Relaxed structures from a DFT study of these cases:
- Mg (P63/mmc)
- pseudomorphic Mg on V(100)

They can include metastable forms and reference structures, such as a clean host or a free molecule. Learned potentials proposed many of the starting structures, and made any amorphous part.

Whole layers (MgV10, net moment 1 μB), relaxed in r2SCAN+rVV10 with the first 2 atoms held:
11
Lattice="2.9752 0 0 0 2.9752 0 0 0 35.4" pbc="T T F"
V 0 0 2
V 1.488 1.488 3.488
V 2.973 0 4.961
V 1.483 1.488 6.473
V 2.967 0 7.954
V 1.478 1.488 9.438
V 2.966 0 10.914
V 1.482 1.488 12.439
V 0.001 0 13.911
V 1.501 1.488 15.315
Mg 0.013 0 17.292

Whole layers (MgV10), relaxed in PBEsol with the first 2 atoms held:
11
Lattice="2.9587 0 0 0 2.9587 0 0 0 35.2035" pbc="T T F"
V 0 0 1.989
V 1.479 1.479 3.468
V 0 0 4.905
V 1.48 1.479 6.423
V 0.002 0 7.895
V 1.482 1.479 9.377
V 0.002 0 10.837
V 1.482 1.479 12.357
V 0.003 0 13.833
V 1.482 1.479 15.142
Mg 0.003 0 17.124

Whole layers (MgV10), relaxed in rev-vdW-DF2 with the first 2 atoms held:
11
Lattice="2.976 0 0 0 2.976 0 0 0 35.4096" pbc="T T F"
V 0 0 2
V 1.488 1.488 3.489
V 0 0 4.936
V 1.488 1.488 6.462
V 2.976 0 7.941
V 1.488 1.488 9.434
V 0 0 10.902
V 1.488 1.488 12.429
V 0.001 0 13.916
V 1.49 1.488 15.234
Mg 0.002 0 17.227

Whole layers (MgV10, net moment 0.8 μB), relaxed in RPBE with the first 2 atoms held:
11
Lattice="3.0213 0 0 0 3.0213 0 0 0 35.9483" pbc="T T F"
V 0 0 2.031
V 1.511 1.511 3.542
V 0 0 5.018
V 1.51 1.511 6.559
V 0 0 8.063
V 1.511 1.511 9.575
V 0 0 11.068
V 1.51 1.511 12.618
V 3.02 0 14.122
V 1.509 1.511 15.476
Mg 3.02 0 17.492

Whole layers (Mg2V10, net moment 0.9 μB), relaxed in r2SCAN+rVV10 with the first 2 atoms held:
12
Lattice="2.9752 0 0 0 2.9752 0 0 0 35.4" pbc="T T F"
V 0 0 2
V 1.488 1.488 3.488
V 0 0 4.96
V 1.487 1.488 6.473
V 2.975 0 7.955
V 1.488 1.488 9.44
V 0.004 0 10.915
V 1.495 1.488 12.446
V 0.011 0 13.931
V 1.504 1.488 15.3
Mg 0.015 0 17.325
Mg 1.502 1.488 19.656

Whole layers (Mg2V10), relaxed in PBEsol with the first 2 atoms held:
12
Lattice="2.9587 0 0 0 2.9587 0 0 0 35.2035" pbc="T T F"
V 0 0 1.989
V 1.479 1.479 3.468
V 0 0 4.904
V 1.48 1.479 6.424
V 0.002 0 7.895
V 1.484 1.479 9.377
V 0.007 0 10.838
V 1.488 1.479 12.357
V 0.009 2.958 13.843
V 1.489 1.479 15.136
Mg 0.01 0 17.183
Mg 1.491 1.479 19.563

Whole layers (Mg2V10), relaxed in rev-vdW-DF2 with the first 2 atoms held:
12
Lattice="2.976 0 0 0 2.976 0 0 0 35.4096" pbc="T T F"
V 0 0 2
V 1.488 1.488 3.489
V 0.001 0 4.935
V 1.49 1.488 6.462
V 0.003 0 7.942
V 1.492 1.488 9.433
V 0.005 0 10.901
V 1.494 1.488 12.428
V 0.007 0 13.925
V 1.495 1.488 15.226
Mg 0.007 0 17.275
Mg 1.494 1.488 19.67

Whole layers (Mg2V10, net moment 0.8 μB), relaxed in RPBE with the first 2 atoms held:
12
Lattice="3.0213 0 0 0 3.0213 0 0 0 35.9483" pbc="T T F"
V 0 0 2.031
V 1.511 1.511 3.542
V 3.021 0 5.018
V 1.51 1.511 6.56
V 3.02 0 8.063
V 1.508 1.511 9.576
V 3.019 0 11.069
V 1.508 1.511 12.619
V 3.019 0 14.138
V 1.508 1.511 15.46
Mg 3.02 0 17.539
Mg 1.509 1.511 19.935

Whole layers (Mg3V10, net moment 0.8 μB), relaxed in r2SCAN+rVV10 with the first 2 atoms held:
13
Lattice="2.9752 0 0 0 2.9752 0 0 0 35.4" pbc="T T F"
V 0 0 2
V 1.488 1.488 3.488
V 2.974 0 4.961
V 1.484 1.488 6.472
V 2.969 0 7.953
V 1.48 1.488 9.439
V 2.967 0 10.914
V 1.48 1.488 12.443
V 2.969 0 13.931
V 1.484 1.488 15.284
Mg 2.971 0 17.335
Mg 1.484 1.488 19.711
Mg 2.971 0 22.096

Whole layers (Mg3V10), relaxed in PBEsol with the first 2 atoms held:
13
Lattice="2.9587 0 0 0 2.9587 0 0 0 35.2035" pbc="T T F"
V 0 0 1.989
V 1.479 1.479 3.468
V 2.957 0 4.904
V 1.476 1.479 6.422
V 2.953 0 7.893
V 1.473 1.479 9.377
V 2.952 0 10.837
V 1.472 1.479 12.353
V 2.949 0 13.841
V 1.467 1.479 15.129
Mg 2.947 0 17.201
Mg 1.468 1.479 19.615
Mg 2.947 0 22.027

Whole layers (Mg3V10), relaxed in rev-vdW-DF2 with the first 2 atoms held:
13
Lattice="2.976 0 0 0 2.976 0 0 0 35.4096" pbc="T T F"
V 0 0 2.001
V 1.488 1.488 3.489
V 2.974 0 4.935
V 1.483 1.488 6.461
V 2.967 0 7.94
V 1.476 1.488 9.433
V 2.962 0 10.901
V 1.471 1.488 12.425
V 2.957 0 13.923
V 1.467 1.488 15.22
Mg 2.955 0 17.298
Mg 1.467 1.488 19.715
Mg 2.955 0 22.148

Whole layers (Mg3V10, net moment 0.6 μB), relaxed in RPBE with the first 2 atoms held:
13
Lattice="3.0213 0 0 0 3.0213 0 0 0 35.9483" pbc="T T F"
V 0 0 2.031
V 1.511 1.511 3.542
V 0.001 0 5.018
V 1.515 1.511 6.558
V 0.007 0 8.061
V 1.52 1.511 9.576
V 0.01 0 11.068
V 1.52 1.511 12.615
V 0.009 0 14.136
V 1.519 1.511 15.45
Mg 0.01 0 17.569
Mg 1.521 1.511 20.013
Mg 0.011 0 22.462

Whole layers (MgV10, net moment 3.2 μB), relaxed in r2SCAN+rVV10 with the first 2 atoms held:
11
Lattice="2.9752 0 0 0 2.9752 0 0 0 35.4" pbc="T T F"
V 0 0 2
V 1.488 1.488 3.488
V 0 0 4.96
V 1.488 1.488 6.479
V 0.001 0 7.949
V 1.49 1.488 9.416
V 0.005 0 10.944
V 1.494 1.488 12.429
V 0.01 0 13.786
Mg 1.498 1.488 15.824
V 0.01 0 17.878

Whole layers (MgV10, net moment 2.4 μB), relaxed in PBEsol with the first 2 atoms held:
11
Lattice="2.9587 0 0 0 2.9587 0 0 0 35.2035" pbc="T T F"
V 0 0 1.989
V 1.479 1.479 3.468
V 2.957 0 4.899
V 1.475 1.479 6.424
V 2.951 0 7.894
V 1.469 1.479 9.344
V 2.946 0 10.864
V 1.466 1.479 12.353
V 2.944 0 13.637
Mg 1.465 1.479 15.68
V 2.945 0 17.687

Whole layers (MgV10, net moment 2.5 μB), relaxed in rev-vdW-DF2 with the first 2 atoms held:
11
Lattice="2.976 0 0 0 2.976 0 0 0 35.4096" pbc="T T F"
V 0 0 2
V 1.488 1.488 3.489
V 2.975 0 4.93
V 1.486 1.488 6.463
V 2.973 0 7.942
V 1.485 1.488 9.401
V 2.973 0 10.928
V 1.486 1.488 12.428
V 2.974 0 13.72
Mg 1.486 1.488 15.771
V 2.974 0 17.803

Whole layers (MgV10, net moment 3 μB), relaxed in RPBE with the first 2 atoms held:
11
Lattice="3.0213 0 0 0 3.0213 0 0 0 35.9483" pbc="T T F"
V 0 0 2.031
V 1.511 1.511 3.542
V 3.02 0 5.013
V 1.507 1.511 6.562
V 3.015 0 8.06
V 1.502 1.511 9.546
V 3.012 0 11.095
V 1.501 1.511 12.613
V 3.012 0 13.934
Mg 1.5 1.511 16.027
V 3.011 0 18.107
